Relaxed surfaces of Mn13Al4Sb2Ge2O28 (C2/m)

Miller indices refer to the conventional cell with roughly a = 5.6 Å, b = 22.9 Å, c = 9.1 Å, beta = 100.8°. A slab's termination, or an adsorbate's site, needn't be the most stable one. Unless it was free, the lattice is the bulk crystal's, which may come from another functional.

A (001) slab (8 Al, 4 Ge, 26 Mn, 56 O and 4 Sb atoms, net moment 10 μB), relaxed in r2SCAN+U:
98
Lattice="5.5972 0 0 -2.7986 11.5687 0 0 0 30.4301" pbc="T T F"
O -0.134 3.545 7.21
O 2.666 8.023 7.21
O 0.177 0 7.306
O 2.666 1.477 7.294
O -0.133 10.093 7.296
O 2.978 5.164 7.523
O 0.179 6.404 7.524
Mn 4.691 1.731 7.601
Mn 1.846 3.363 7.61
Mn -0.952 8.206 7.612
Mn 1.894 9.838 7.597
Ge 1.857 0.001 7.833
Al -0.866 4.988 7.862
Al 1.933 6.58 7.862
O 1.889 0.003 9.604
O 4.734 1.819 9.687
O 1.706 3.367 9.692
O -0.82 4.819 9.668
O 1.979 6.747 9.668
O -1.092 8.203 9.693
O 1.934 9.745 9.686
Mn 0.014 0 10.738
Mn 2.802 1.692 10.703
Sb 0.01 3.275 10.729
Mn 2.82 4.932 10.74
Mn 0.022 6.638 10.74
Sb 2.808 8.292 10.73
Mn 0.002 9.884 10.704
O 3.657 0.003 11.792
O 0.887 1.819 11.762
O 3.938 3.37 11.799
O 0.857 4.796 11.79
O 3.655 6.77 11.789
O 1.139 8.199 11.799
O -1.911 9.745 11.764
Ge 3.768 0.001 13.549
Al 0.929 4.987 13.576
Al 3.728 6.581 13.576
Mn 0.96 1.699 13.849
O 5.46 0 13.941
Mn 3.785 3.414 13.921
O 2.653 5.218 13.885
O -0.146 6.35 13.884
Mn 0.986 8.155 13.92
Mn -1.84 9.87 13.853
O 2.995 1.462 14.169
O 0.196 10.108 14.168
O 0.254 3.549 14.314
O 3.053 8.018 14.315
O 3.625 3.549 16.116
O 0.826 8.018 16.115
O 0.885 1.462 16.261
O -1.914 10.108 16.262
O 4.016 0 16.489
Mn 0.095 3.414 16.509
O 1.227 5.218 16.545
O 4.025 6.35 16.546
Mn 2.894 8.155 16.51
Mn 2.919 1.699 16.581
Mn 0.122 9.87 16.577
Ge 0.112 0.001 16.881
Al 2.95 4.987 16.854
Al 0.152 6.581 16.854
O 0.222 0.003 18.638
O -0.059 3.37 18.631
O 3.022 4.796 18.64
O 0.224 6.77 18.641
O 2.741 8.199 18.631
O 2.992 1.819 18.668
O 0.193 9.745 18.666
Mn 3.865 0 19.692
Mn 1.078 1.692 19.727
Sb 3.869 3.275 19.701
Mn 1.059 4.932 19.69
Mn 3.858 6.638 19.69
Sb 1.071 8.292 19.701
Mn -1.72 9.884 19.727
O 4.743 1.819 20.743
O 2.173 3.367 20.738
O -0.626 8.203 20.737
O 1.945 9.745 20.744
O 1.99 0.003 20.827
O -0.898 4.819 20.763
O 1.9 6.747 20.762
Ge 2.023 0.001 22.597
Al -0.852 4.988 22.568
Al 1.946 6.58 22.568
Mn 4.785 1.731 22.829
Mn 2.034 3.363 22.82
Mn -0.766 8.206 22.818
Mn 1.985 9.838 22.833
O 0.901 5.164 22.907
O 3.7 6.404 22.907
O 3.703 0 23.124
O 1.214 1.477 23.136
O -1.585 10.093 23.134
O 4.013 3.545 23.22
O 1.214 8.023 23.22
